Relaxed surfaces of GaAs6Si18 (P-31m)

Miller indices refer to the conventional cell with roughly a = 6.5 Å, c = 14.9 Å. A slab's termination, or an adsorbate's site, needn't be the most stable one. Unless it was free, the lattice is the bulk crystal's, which may come from another functional.

A (0001) slab (12 As, 2 Ga and 36 Si atoms), relaxed in r2SCAN:
50
Lattice="6.5596 0 0 0 11.3616 0 0 0 28.5978" pbc="T T F"
Ga 0.04 0 6.949
As 2.173 3.789 8.913
As 5.47 5.681 8.895
As 2.173 7.573 8.913
As 2.162 0 8.99
As 5.504 1.871 8.968
As 5.504 9.491 8.968
Si 4.354 3.826 9.947
Si 4.354 7.536 9.947
Si 4.408 0 9.996
Si 1.112 1.917 10.011
Si 1.086 5.681 9.96
Si 1.112 9.445 10.011
Si 4.373 0 12.334
Si 1.098 1.896 12.344
Si 4.373 3.788 12.293
Si 1.095 5.681 12.305
Si 4.373 7.574 12.293
Si 1.098 9.466 12.344
Si 0.001 0 13.131
Si 3.29 1.899 13.126
Si 6.554 3.792 13.114
Si 3.284 5.681 13.1
Si 6.554 7.57 13.114
Si 3.29 9.463 13.126
Si 6.556 0 15.497
Si 3.286 1.889 15.484
Si 6.55 3.782 15.472
Si 3.279 5.681 15.467
Si 6.55 7.58 15.472
Si 3.286 9.473 15.484
Si 2.185 0 16.293
Si 5.466 1.893 16.304
Si 2.181 3.785 16.253
Si 5.467 5.681 16.264
Si 2.181 7.577 16.253
Si 5.466 9.468 16.304
Si 2.194 0 18.638
Si 2.168 3.764 18.587
Si 5.432 5.681 18.602
Si 2.168 7.597 18.587
Si 5.485 1.855 18.651
Si 5.485 9.507 18.651
As 4.336 3.81 19.63
As 1.118 5.681 19.608
As 4.336 7.552 19.63
As 4.37 0 19.702
As 1.106 1.892 19.685
As 1.106 9.47 19.685
Ga 3.24 5.681 21.648

A (11-23) slab (24 As, 4 Ga and 72 Si atoms), relaxed in r2SCAN:
100
Lattice="11.3616 0 0 -5.6808 17.654 0 0 0 23.6603" pbc="T T F"
Si 0 9.668 6.801
Si 0 4.726 6.896
Si 3.789 4.73 6.859
Si 7.573 4.73 6.859
As -3.768 12.249 7.105
As 3.768 12.249 7.105
As 0 12.29 7.127
Si 3.739 9.808 7.316
Si 7.623 9.808 7.316
Si 0 2.536 7.522
Si 3.81 2.538 7.477
Si 7.552 2.538 7.477
Ga 0 15.048 7.501
As 1.904 1.315 8.321
As 5.681 1.315 8.338
As 9.457 1.315 8.321
Si 1.908 5.014 8.266
Si 5.681 5.01 8.257
Si 9.454 5.014 8.266
Si -1.756 9.087 8.32
Si 1.756 9.087 8.32
Si 5.681 9.051 8.343
Si 5.681 12.566 8.547
Si -1.899 12.532 8.609
Si 1.899 12.532 8.609
Si -1.896 7.014 9.48
Si 1.896 7.014 9.48
Si 5.681 6.986 9.513
Si 1.88 3.235 9.809
Si 9.482 3.235 9.809
Si 5.681 3.252 9.807
As -1.892 14.63 9.8
As 1.892 14.63 9.8
As 5.681 14.644 9.774
Si 5.681 10.763 9.949
Si -1.871 10.713 9.981
Si 1.871 10.713 9.981
Ga 0 0.084 10.463
Si 0 6.913 10.859
Si 3.775 6.942 10.899
Si 7.586 6.942 10.899
As 0 2.916 11.296
As 3.801 2.937 11.296
As 7.56 2.937 11.296
Si 3.785 10.746 11.266
Si 7.577 10.746 11.266
Si 0 10.771 11.316
Si -3.808 14.412 11.293
Si 0 14.407 11.295
Si 3.808 14.412 11.293
Si 0 8.711 12.344
Si 0 5.075 12.366
Si 3.808 5.07 12.367
Si 7.554 5.07 12.367
Si 3.785 8.736 12.394
Si 7.577 8.736 12.394
As -3.801 16.545 12.365
As 3.801 16.545 12.365
As 0 16.566 12.364
Si -3.775 12.54 12.762
Si 3.775 12.54 12.762
Si 0 12.569 12.801
Ga 5.681 1.744 13.198
Si 5.681 8.719 13.712
Si -1.871 8.769 13.679
Si 1.871 8.769 13.679
As 5.681 4.838 13.886
As 1.892 4.852 13.86
As 9.469 4.852 13.86
Si -1.88 16.247 13.851
Si 1.88 16.247 13.851
Si 5.681 16.23 13.853
Si 5.681 12.496 14.147
Si -1.896 12.468 14.181
Si 1.896 12.468 14.181
Si -1.899 6.95 15.051
Si 1.899 6.95 15.051
Si 5.681 6.916 15.113
As 0 0.513 15.323
As 3.776 0.513 15.34
As 7.585 0.513 15.34
Si -1.756 10.395 15.34
Si 1.756 10.395 15.34
Si 5.681 10.431 15.317
Si -1.908 14.468 15.394
Si 1.908 14.468 15.394
Si 5.681 14.472 15.404
Si 0 16.946 16.138
Ga 0 4.434 16.16
Si -3.81 16.944 16.183
Si 3.81 16.944 16.183
Si 3.739 9.674 16.344
Si 7.623 9.674 16.344
As 0 7.192 16.533
As 3.768 7.233 16.555
As 7.594 7.233 16.555
Si -3.789 14.752 16.801
Si 0 14.756 16.764
Si 3.789 14.752 16.801
Si 0 9.814 16.859

A (10-11) slab (12 As, 2 Ga and 36 Si atoms), relaxed in r2SCAN with the first 21 atoms held:
50
Lattice="6.5596 0 0 3.2798 15.7201 0 0 0 26.6262" pbc="T T F"
Si 3.28 5.879 11.09
Si 5.462 6.631 11.382
Si 4.371 2.248 11.71
Si 6.56 2.995 12.003
Si 5.445 8.814 12.228
As 8.753 14.124 12.267
As 7.666 9.785 12.604
Si 4.362 15.093 12.65
Si 6.56 5.198 12.857
Si 2.189 5.947 13.144
Ga 3.28 11.614 13.313
Si 1.091 1.561 13.482
Si 3.28 2.311 13.769
Si 2.197 8.136 13.976
As 5.453 13.443 14.022
As 4.367 9.105 14.359
Si 7.675 14.415 14.399
Si 3.28 4.514 14.623
Si 5.468 5.261 14.916
Si 4.377 0.878 15.245
Si 6.56 1.63 15.536
As 2.259 0.79 7.094
Ga 6.61 14.079 7.513
Si 4.243 4.157 7.868
Si 4.071 1.879 8.091
As 5.434 0.03 8.738
Si 6.354 4.406 8.801
Si 1.153 0.75 9.151
Si 2.524 7.312 9.287
Si 6.961 6.411 9.624
Si 1.14 2.928 9.957
Si 3.375 3.639 10.079
As 5.465 14.787 10.516
Si 4.363 0.052 10.871
Si 2.505 8.957 10.905
As 4.227 10.547 11.128
As 8.899 12.687 15.497
Si 4.04 14.311 15.706
Si 5.487 7.47 15.788
As 7.662 8.469 16.106
Si 6.461 3.85 16.528
Si 2.109 4.632 16.655
Si 2.894 1.126 17.008
Si 0.774 0.208 17.35
Si 2.149 6.793 17.483
Si 3.54 3.173 17.718
As 4.396 7.614 17.912
Si 5.792 5.808 18.589
Si 5.612 3.507 18.755
As 7.657 6.721 19.542

A (2-1-13) slab (24 As, 4 Ga and 72 Si atoms), relaxed in r2SCAN with the first 37 atoms held:
100
Lattice="11.3616 0 0 5.6808 17.654 0 0 0 25.1332" pbc="T T F"
Si 3.787 5.104 10.547
Si 7.574 5.104 10.547
Si 11.362 5.107 10.549
Si 1.89 3.83 11.005
Si 5.681 3.826 11.01
Si 9.471 3.83 11.005
Si 5.681 8.344 11.4
Si 9.471 8.34 11.405
Si 13.252 8.34 11.405
Si 3.787 7.066 11.863
Si 7.574 7.066 11.863
Si 11.362 7.063 11.861
Si 11.362 0.045 12.443
Si 3.806 0.063 12.416
Si 7.556 0.063 12.416
As 3.798 11.764 12.376
As 7.563 11.764 12.376
As 11.362 11.753 12.392
Ga 5.681 13.998 12.567
Si 5.681 10.297 12.69
Si 9.487 10.279 12.717
Si 13.236 10.279 12.717
As 11.362 16.243 12.741
As 7.563 16.232 12.758
As 15.16 16.232 12.758
Si 1.894 3.276 13.27
Si 5.681 3.279 13.272
Si 9.468 3.276 13.27
Si 3.791 2.002 13.729
Si 7.571 2.002 13.729
Si 11.362 1.998 13.734
Si 3.791 6.512 14.128
Si 7.571 6.512 14.128
Si 11.362 6.516 14.123
Si 1.894 5.238 14.587
Si 5.681 5.235 14.585
Si 9.468 5.238 14.587
Ga 11.362 0.384 6.794
Si 3.827 3.711 6.754
Si 7.534 3.711 6.754
Si 11.362 3.837 6.79
As 5.681 2.291 7.394
As 1.858 2.437 7.468
As 9.504 2.437 7.468
Si 3.811 5.64 8.219
Si 7.551 5.64 8.219
Si 11.362 5.733 8.254
Si 9.426 6.974 8.346
Si 13.298 6.974 8.346
Si 3.831 10.481 8.343
Si 7.53 10.481 8.343
Si 5.681 7.008 8.374
Si 11.362 12.358 8.901
Si 9.294 9.145 9.136
Si 13.43 9.145 9.136
Si 5.681 9.218 9.12
Si 11.362 10.158 9.075
As 9.486 13.691 9.438
As 13.237 13.691 9.438
Si 5.681 1.873 9.718
Si 1.899 1.854 9.766
Si 9.463 1.854 9.766
As 3.799 0.398 10.044
As 7.562 0.398 10.044
Si 7.607 12.151 10.009
Si 15.117 12.151 10.009
As 11.362 0.399 10.053
As 5.681 13.66 10.076
Ga 11.362 14.046 11.08
Ga 11.362 12.975 14.545
As 5.681 14.128 15.023
Si 7.583 15.626 15.042
Si 15.14 15.626 15.042
As 9.479 9.92 15.107
As 13.244 9.92 15.107
As 5.681 9.958 15.104
Si 11.362 15.719 15.118
Si 3.796 8.473 15.357
Si 7.565 8.473 15.357
Si 11.362 8.454 15.373
As 9.576 14.332 15.708
As 13.147 14.332 15.708
Si 5.681 0.208 15.861
Si 11.362 0.937 15.913
Si 3.592 1.122 15.978
Si 7.77 1.122 15.978
Si 7.542 17.34 16.623
Si 15.181 17.34 16.623
Si 9.48 6.066 16.944
Si 13.244 6.066 16.944
Si 5.681 3.896 17.044
Si 5.681 6.132 17.011
Si 1.874 3.839 17.26
Si 9.488 3.839 17.26
As 11.362 7.444 17.544
As 3.765 7.469 17.54
As 7.596 7.469 17.54
Si 11.362 2.608 17.561
Si 3.809 2.729 17.652
Si 7.552 2.729 17.652
